Relaxed crystal structures

Ti3Se (I-4), relaxed in r2SCAN:
{"group": "I-4", "cell": {"a": 10.165, "c": 5.027}, "sites": [["Ti", "8g", 0.0205, 0.1408, 0.2294], ["Ti", "8g", 0.0827, 0.603, 0.035], ["Ti", "8g", 0.183, 0.7171, 0.4937], ["Se", "8g", 0.0357, 0.2106, 0.7271]]}

Ti3V (Fm-3m), relaxed in r2SCAN:
{"group": "Fm-3m", "cell": {"a": 6.462}, "sites": [["Ti", "4a", 0, 0, 0], ["Ti", "8c", 0.25, 0.25, 0.25], ["V", "4b", 0.5, 0.5, 0.5]]}

Ti3V (Pmmn), no spin, relaxed in r2SCAN:
{"group": "Pmmn", "origin": 2, "cell": {"a": 4.235, "b": 6.482, "c": 4.713}, "sites": [["Ti", "2a", 0.25, 0.25, 0.18], ["Ti", "4e", 0.25, 0.0057, 0.7056], ["V", "2b", 0.25, 0.75, 0.2046]]}
